Relaxed point defects in Sr3SbN (Pm-3m)

Each is one defect in a periodic cell, named by the atoms that it adds and removes. Nearby atoms may have rearranged, and its site needn't be the most stable one. Unless it was free, the lattice is the bulk crystal's, which may come from another functional.

C in place of one N atom (CN9Sb10Sr30, charge +1, atomic moments summing to 1 μB), relaxed in r2SCAN+rVV10:
50
Lattice="-5.1624 0 -10.3248 5.1624 -10.3248 0 -10.3248 0 5.1624" pbc="T T T"
Sr -5.148 -7.749 -7.762
Sr -0.074 -7.748 -7.751
N -2.579 -2.598 -7.751
Sr -7.746 -0.016 -7.751
N -2.561 -7.745 -7.747
Sr -2.579 -5.16 -7.739
N -7.737 -2.586 -7.75
Sr -5.169 -2.604 -7.747
Sr -7.727 -7.742 -5.273
Sb -10.314 -10.323 -5.159
Sb 0.018 -10.315 -5.18
Sr -2.573 -7.742 -5.166
Sb -5.173 -5.179 -5.151
Sb -0.002 -5.161 -5.161
Sr -12.898 -2.595 -5.181
Sr -7.739 -2.561 -5.185
Sr -2.57 -2.6 -5.154
Sb -10.315 -0.003 -5.169
Sb -10.3 -5.182 -5.15
N -2.591 -7.753 -2.582
C -7.738 -7.747 -2.584
Sr -5.081 -7.741 -2.574
Sr -0.009 -7.734 -2.567
N 2.582 -7.747 -2.571
Sr -2.567 -5.158 -2.575
Sr -7.732 -5.057 -2.576
Sr -10.319 -2.582 -2.576
N -7.737 -2.572 -2.585
Sr -5.145 -2.556 -2.573
N -2.579 -2.588 -2.587
Sr -12.908 -0.113 -2.584
Sr -7.735 -0.012 -2.586
Sr -2.569 -0.023 -2.56
Sb -5.177 -10.31 -0.018
Sb 0.007 -10.324 -0.004
Sr -2.574 -7.741 0.005
Sr 2.58 -7.746 -0.01
Sb -5.162 -5.168 -0.004
Sb 0.006 -5.17 0
Sr -7.741 -2.564 0.005
Sr -2.576 -2.579 -0.006
Sr -7.746 -7.741 0.104
N -2.57 -7.754 2.566
Sr -5.159 -7.742 2.577
Sr -7.743 -5.159 2.587
Sr -2.581 -5.154 2.558
Sr -10.32 -2.571 2.583
N -7.739 -2.588 2.575
Sr -5.159 -2.585 2.579
Sr -7.734 -0.021 2.571

C in place of one N atom (CN9Sb10Sr30, atomic moments summing to 0.5 μB), relaxed in r2SCAN+rVV10:
50
Lattice="-5.1624 0 -10.3248 5.1624 -10.3248 0 -10.3248 0 5.1624" pbc="T T T"
Sr -5.144 -7.749 -7.773
N -2.555 -7.756 -7.74
Sr -2.554 -5.18 -7.736
N -7.734 -2.587 -7.749
Sr -5.16 -2.62 -7.744
N -2.571 -2.63 -7.746
Sr -7.715 -0.011 -7.742
Sr -7.729 -7.742 -5.256
Sr -2.576 -7.744 -5.165
Sb -10.316 -5.159 -5.176
Sb -5.157 -5.161 -5.171
Sr -12.894 -2.597 -5.172
Sr -7.74 -2.561 -5.172
Sr -2.575 -2.602 -5.158
Sb -10.32 -0.008 -5.18
Sb -5.156 -0.004 -5.158
Sr -2.598 -10.318 -2.592
Sr -10.308 -7.739 -2.574
C -7.739 -7.748 -2.584
Sr -5.17 -7.747 -2.592
N -2.598 -7.74 -2.59
Sr -0.009 -7.741 -2.556
Sr -2.6 -5.16 -2.587
Sr -7.722 -5.076 -2.58
Sr -10.32 -2.58 -2.583
N -2.582 -2.584 -2.58
N -7.745 -2.542 -2.584
Sr -5.155 -2.543 -2.584
Sr -12.918 -0.096 -2.587
Sr -2.571 -0.008 -2.563
N 2.584 -7.746 -2.54
Sr -2.605 -7.742 -0.014
Sr 2.615 -7.747 0.009
Sb -10.319 -5.157 0.013
Sb -5.162 -5.153 0.002
Sb 0.001 -5.166 -0.004
Sr -7.745 -2.566 0.005
Sr -2.576 -2.582 -0.002
Sb -10.323 -0.008 0.008
Sb -5.155 0 -0.001
Sr -7.747 -7.747 0.089
N -2.574 -7.748 2.535
Sr -5.158 -7.745 2.579
Sr -7.738 -5.159 2.591
Sr -2.581 -5.163 2.56
Sr -10.323 -2.583 2.578
N -7.739 -2.584 2.579
Sr -5.155 -2.582 2.58
Sr -7.738 -0.011 2.568
Sb -10.313 -0.014 5.155

C in place of one N atom (CN9Sb10Sr30, charge +2, atomic moments summing to 0.6 μB), loosely relaxed in r2SCAN+rVV10:
50
Lattice="-5.1624 0 -10.3248 5.1624 -10.3248 0 -10.3248 0 5.1624" pbc="T T T"
Sr -0.085 -7.863 -7.827
N -2.526 -7.721 -7.752
Sr -2.536 -5.089 -7.841
Sr -5.131 -2.402 -7.759
Sr -2.7 -10.3 -7.721
Sr -5.112 -7.653 -7.697
Sr -7.68 -5.086 -7.678
N -7.708 -2.527 -7.694
Sr -7.61 -7.792 -5.227
Sr -2.488 -7.687 -5.16
Sb -5.022 -10.247 -5.082
Sb 0.07 -10.249 -5.127
Sb -10.226 -5.198 -5.077
Sb -5.132 -5.155 -5.097
Sr -2.584 -2.71 -5.115
Sr -7.65 -2.476 -5.141
Sr -12.969 -2.145 -5.065
C -8.934 -9.896 -4.257
Sr 2.567 -10.307 -2.665
Sr 0.01 -7.693 -2.556
Sr -7.688 -4.972 -2.566
Sr -10.266 -2.597 -2.578
N -2.556 -2.549 -2.554
Sr -2.528 -10.296 -2.524
Sr -4.928 -7.679 -2.538
N -2.56 -7.699 -2.536
Sr -2.503 -5.108 -2.504
N -7.693 -2.587 -2.54
N -12.843 -2.531 -2.511
Sr -5.107 -2.524 -2.542
Sr -12.667 -0.092 -2.248
Sb 4.791 -10.323 -0.184
Sb -0.002 -10.279 0.018
Sr 2.481 -7.731 0.001
Sb -10.265 -5.162 -0.002
Sb -5.157 -5.148 0.018
Sb 0.014 -5.103 0.047
Sr -2.632 -2.586 0.047
Sb -5.063 -10.235 0.06
Sr -2.515 -7.659 0.075
Sr -7.691 -2.574 0.084
Sr -7.729 -7.551 0.218
Sr -2.525 -10.263 2.524
N -7.738 -7.665 2.585
Sr -5.133 -7.652 2.625
Sr -10.31 -2.544 2.584
N -2.545 -7.708 2.659
Sr -5.153 -2.585 2.717
N -7.72 -2.498 2.664
Sr -7.746 -5.047 2.793
